Relaxed structures: F-43m CuBr(110) on F-43m ZnS(110)

1 cell of CuBr(110) on 1 of ZnS(110), with [1-10] along [1-10]; the film is strained by −4.5% and −4.5% in the plane and +5.2% along its normal. The learned potential PET-MAD placed the film on the substrate, for up to three pairs of terminations. DFT then relaxed up to 6 Å on each side of the interface, with the rest of the substrate held and the rest of the film rigid, and the same atoms of each slab alone.

The strained slab of F-43m CuBr(110) alone (12 Br and 12 Cu atoms), relaxed in r2SCAN+rVV10:
24
Lattice="3.7975 0 0 0 5.3705 0 0 0 38.4" pbc="T T F"
Br 3.719 3.883 7.513
Cu 1.82 3.166 8.825
Cu 3.719 4.652 9.749
Br 1.82 1.018 9.845
Cu 1.82 2.722 11.449
Br 3.718 4.069 12.065
Cu 3.721 0.131 13.972
Br 1.821 1.615 13.972
Cu 1.822 2.816 16.064
Br 3.72 4.301 16.064
Cu 3.721 0.131 18.156
Br 1.821 1.615 18.156
Cu 1.822 2.816 20.247
Br 3.72 4.301 20.248
Cu 3.721 0.131 22.339
Br 1.821 1.615 22.34
Cu 1.822 2.816 24.431
Br 3.72 4.301 24.431
Br 1.821 1.393 26.345
Cu 3.721 0.047 26.917
Br 3.721 3.728 28.528
Cu 1.824 2.024 28.662
Cu 3.727 0.499 29.581
Br 1.825 1.202 30.883
